Relaxed surfaces of Ir3B (P63/mmc)

Miller indices refer to the conventional cell with roughly a = 2.8 Å, c = 15.0 Å. A slab's termination, or an adsorbate's site, needn't be the most stable one. Unless it was free, the lattice is the bulk crystal's, which may come from another functional.

A (0001) slab (2 B and 6 Ir atoms), relaxed in r2SCAN with the first 3 atoms held:
8
Lattice="2.7711 0 0 -1.3855 2.3998 0 0 0 26.981" pbc="T T F"
Ir 0 0 12.347
Ir 0 1.6 14.634
B 1.386 0.8 16.084
Ir 1.386 0.8 7.116
B 0 1.6 8.543
Ir 1.386 0.8 10.089
Ir 0 1.6 17.531
Ir 0 0 19.786

A (10-10) slab (10 B and 30 Ir atoms), relaxed in r2SCAN:
40
Lattice="2.7711 0 0 0 14.9485 0 0 0 27.1191" pbc="T T F"
B 1.386 11.211 7.314
Ir 0 9.788 8.014
Ir 0 12.635 8.014
Ir 1.386 7.537 8.879
Ir 1.386 14.886 8.879
Ir 0 2.174 9.574
Ir 0 5.3 9.574
B 0 11.211 9.558
B 1.386 3.737 9.92
Ir 1.386 9.797 10.473
Ir 1.386 12.625 10.473
Ir 0 7.494 11.17
Ir 0 14.928 11.17
Ir 1.386 2.301 11.901
Ir 1.386 5.174 11.901
B 1.386 11.211 12.053
B 0 3.737 12.651
Ir 0 9.768 12.854
Ir 0 12.655 12.854
Ir 1.386 0 13.56
Ir 1.386 7.474 13.56
Ir 0 2.294 14.265
Ir 0 5.18 14.265
B 0 11.211 14.468
B 1.386 3.737 15.066
Ir 1.386 9.775 15.218
Ir 1.386 12.648 15.218
Ir 0 0.02 15.949
Ir 0 7.454 15.949
Ir 1.386 2.323 16.647
Ir 1.386 5.151 16.647
B 1.386 11.211 17.199
Ir 0 9.648 17.545
Ir 0 12.774 17.545
B 0 3.737 17.561
Ir 1.386 0.063 18.241
Ir 1.386 7.412 18.241
Ir 0 2.314 19.106
Ir 0 5.16 19.106
B 1.386 3.737 19.806

A (10-11) slab (20 B and 60 Ir atoms), relaxed in r2SCAN with the first 26 atoms held:
80
Lattice="2.7711 0 0 0 30.2797 0 0 0 26.1675" pbc="T T F"
Ir 0 4.614 11.141
Ir 1.386 19.754 11.141
B 1.386 3.056 11.702
B 0 18.196 11.702
Ir 1.386 14.379 11.899
Ir 0 29.519 11.899
B 0 10.562 12.096
B 1.386 25.702 12.096
Ir 1.386 9.004 12.656
Ir 0 24.144 12.656
Ir 1.386 1.371 13.051
Ir 0 6.619 13.084
Ir 1.386 11.867 13.116
Ir 0 16.511 13.051
Ir 1.386 21.759 13.084
Ir 0 27.007 13.116
Ir 1.386 4.234 13.511
Ir 0 19.373 13.511
B 0 2.675 14.071
B 1.386 17.815 14.071
Ir 0 13.999 14.268
Ir 1.386 29.139 14.268
B 1.386 10.182 14.466
B 0 25.322 14.466
Ir 0 8.624 15.026
Ir 1.386 23.764 15.026
B 1.386 26.38 7.403
Ir 0 30.271 7.416
B 0 11.341 7.474
Ir 1.386 9.821 7.926
Ir 0 24.88 7.936
B 1.386 18.73 8.24
Ir 0 27.726 8.157
Ir 1.386 2.044 8.4
Ir 1.386 12.657 8.373
Ir 0 7.426 8.462
Ir 0 17.26 8.484
Ir 1.386 22.506 8.459
Ir 0 20.187 8.819
Ir 1.386 5.117 8.852
B 0 3.53 8.988
Ir 0 14.779 9.549
Ir 1.386 29.84 9.587
B 1.386 10.997 9.667
B 0 26.082 9.652
Ir 0 9.432 10.316
Ir 1.386 24.525 10.331
Ir 0 1.768 10.718
Ir 1.386 7.021 10.729
Ir 1.386 16.876 10.725
Ir 0 22.124 10.724
Ir 1.386 27.351 10.709
Ir 0 12.253 10.797
Ir 0 0.985 15.37
Ir 1.386 6.217 15.439
Ir 0 11.47 15.45
Ir 0 21.394 15.444
Ir 1.386 26.642 15.442
Ir 1.386 16.166 15.458
Ir 1.386 18.992 15.836
Ir 0 3.806 15.851
B 1.386 2.241 16.501
B 0 17.436 16.516
Ir 1.386 13.677 16.581
Ir 0 28.739 16.618
B 0 9.708 17.179
Ir 1.386 8.121 17.315
Ir 0 23.331 17.348
Ir 0 5.812 17.705
Ir 1.386 21.011 17.709
Ir 0 26.257 17.683
Ir 1.386 0.581 17.794
Ir 1.386 11.194 17.768
B 1.386 24.788 17.928
Ir 0 15.791 18.01
Ir 1.386 3.417 18.241
Ir 0 18.637 18.232
B 0 1.897 18.693
Ir 0 13.246 18.752
B 1.386 17.138 18.764

A (10-12) slab (10 B and 30 Ir atoms), relaxed in r2SCAN:
40
Lattice="2.7711 0 0 0 15.7001 0 0 0 25.1078" pbc="T T F"
Ir 1.386 1.893 7.401
B 0 3.389 7.356
B 0 11.093 7.63
Ir 1.386 9.527 7.918
Ir 1.386 4.753 8.133
Ir 0 7.097 8.102
Ir 1.386 14.993 8.135
Ir 1.386 12.311 8.604
Ir 0 1.163 9.554
B 1.386 10.438 9.792
Ir 0 14.188 10.242
Ir 1.386 6.389 10.288
Ir 0 8.812 10.257
Ir 0 3.971 10.384
B 1.386 2.36 10.615
Ir 0 11.575 11.004
Ir 1.386 0.416 11.803
B 0 9.723 12.17
Ir 1.386 8.094 12.506
Ir 1.386 3.204 12.602
Ir 0 5.649 12.554
Ir 1.386 13.499 12.554
B 0 1.575 12.937
Ir 1.386 10.882 13.305
Ir 0 15.423 14.104
B 1.386 8.938 14.493
Ir 0 7.327 14.724
Ir 1.386 4.909 14.82
Ir 0 2.486 14.851
Ir 0 12.81 14.865
B 1.386 0.86 15.316
Ir 0 10.135 15.554
Ir 1.386 14.687 16.504
Ir 0 4.201 17.006
Ir 1.386 6.546 16.975
Ir 1.386 12.005 16.973
Ir 1.386 1.771 17.19
B 0 0.205 17.478
Ir 1.386 9.405 17.707
B 0 7.91 17.751

A (20-21) slab (18 B and 54 Ir atoms), relaxed in r2SCAN with the first 29 atoms held:
72
Lattice="2.7711 0 0 1.3855 29.9931 0 0 0 26.4801" pbc="T T F"
Ir 1.386 1.832 11.23
Ir 2.771 14.516 11.446
Ir 1.386 24.311 11.43
Ir 1.386 4.722 11.462
Ir 1.386 27.201 11.662
B 1.386 10.727 11.944
Ir 2.771 21.967 12.044
B 2.771 3.213 12.144
Ir 1.386 16.733 12.426
Ir 2.771 9.218 12.626
Ir 2.771 29.417 12.642
Ir 1.386 19.623 12.658
Ir 2.771 12.108 12.858
B 1.386 25.628 13.14
Ir 1.386 6.874 13.24
B 2.771 18.114 13.34
Ir 2.771 1.64 13.622
Ir 1.386 14.324 13.838
Ir 2.771 24.119 13.822
Ir 2.771 4.53 13.854
Ir 2.771 27.009 14.054
B 2.771 10.535 14.336
Ir 1.386 21.775 14.436
B 1.386 3.021 14.536
Ir 2.771 16.541 14.818
Ir 1.386 9.026 15.018
Ir 1.386 29.225 15.034
Ir 2.771 19.431 15.05
Ir 1.386 11.916 15.25
B 1.386 11.108 7.265
Ir 2.771 9.624 7.834
Ir 2.771 12.484 8.066
Ir 2.771 29.81 8.101
B 1.386 25.944 8.401
Ir 1.386 7.296 8.575
Ir 2.771 1.943 8.903
Ir 2.771 24.493 9.048
Ir 2.771 5.028 9.135
Ir 2.771 27.334 9.062
Ir 1.386 14.67 9.156
B 1.386 3.457 9.419
B 2.771 10.929 9.48
Ir 1.386 22.165 9.752
Ir 2.771 16.819 10.091
Ir 1.386 9.44 10.262
Ir 2.771 19.908 10.347
Ir 1.386 29.56 10.293
Ir 1.386 12.273 10.488
B 1.386 18.328 10.602
B 2.771 25.835 10.679
Ir 2.771 7.079 10.865
Ir 2.771 6.692 15.624
B 1.386 17.908 15.802
B 2.771 25.409 15.883
Ir 1.386 1.483 15.989
Ir 1.386 23.825 16.134
Ir 1.386 4.328 16.212
Ir 2.771 14.111 16.217
Ir 1.386 26.924 16.384
Ir 2.771 21.568 16.733
B 2.771 2.829 16.994
Ir 1.386 16.334 17.226
Ir 2.771 29.082 17.32
Ir 2.771 8.762 17.368
Ir 2.771 11.709 17.497
Ir 1.386 19.21 17.452
B 1.386 10.257 17.839
Ir 1.386 6.477 17.91
B 2.771 17.724 18.012
Ir 2.771 1.278 18.415
Ir 2.771 4.146 18.634
B 1.386 2.656 19.205

A (20-23) slab (18 B and 54 Ir atoms), relaxed in r2SCAN with the first 29 atoms held:
72
Lattice="2.7711 0 0 1.3855 30.7516 0 0 0 25.0136" pbc="T T F"
Ir 1.386 11.373 10.61
B 1.386 25.245 10.66
Ir 2.771 29.066 10.757
B 2.771 2.135 10.854
Ir 2.771 16.008 10.904
Ir 2.771 23.649 11.098
Ir 1.386 21.238 11.34
Ir 2.771 18.826 11.582
B 1.386 9.589 11.826
Ir 2.771 26.468 11.777
Ir 2.771 13.409 11.923
B 1.386 17.23 12.021
Ir 2.771 0.351 12.07
Ir 2.771 7.992 12.265
Ir 1.386 5.581 12.507
Ir 2.771 3.17 12.749
Ir 2.771 10.811 12.943
B 2.771 24.684 12.993
Ir 1.386 28.504 13.09
B 1.386 1.573 13.187
Ir 1.386 15.446 13.237
Ir 1.386 23.087 13.431
Ir 2.771 20.676 13.673
Ir 1.386 18.265 13.916
Ir 1.386 25.906 14.11
B 2.771 9.027 14.159
Ir 1.386 12.847 14.257
B 2.771 16.668 14.354
Ir 2.771 30.541 14.403
B 1.386 10.626 7.2
B 1.386 2.951 7.471
Ir 2.771 14.502 7.493
Ir 2.771 1.465 7.601
Ir 2.771 9.093 7.625
Ir 1.386 6.692 7.967
Ir 2.771 11.9 8.064
Ir 2.771 4.359 8.162
B 2.771 25.779 8.409
Ir 1.386 16.469 8.636
Ir 1.386 29.67 8.571
Ir 1.386 24.236 8.788
Ir 2.771 21.81 9.108
Ir 1.386 27.036 9.319
B 2.771 10.178 9.431
B 2.771 17.889 9.361
Ir 1.386 19.491 9.352
Ir 1.386 13.904 9.62
Ir 1.386 0.911 9.795
Ir 1.386 8.573 9.977
Ir 2.771 6.135 10.197
Ir 1.386 3.734 10.464
Ir 1.386 7.424 14.551
Ir 2.771 5.019 14.831
Ir 1.386 2.59 15.046
Ir 1.386 10.249 15.213
Ir 2.771 27.928 15.409
B 2.771 0.979 15.589
Ir 2.771 14.873 15.682
Ir 2.771 22.459 15.697
Ir 1.386 20.116 15.905
Ir 2.771 17.683 16.225
Ir 2.771 25.354 16.29
Ir 2.771 12.237 16.441
B 1.386 23.866 16.398
B 1.386 16.136 16.593
Ir 1.386 29.967 16.758
Ir 2.771 6.796 16.857
Ir 1.386 4.457 17.059
Ir 2.771 2.026 17.407
Ir 2.771 9.697 17.41
B 1.386 8.209 17.532
B 1.386 0.468 17.743
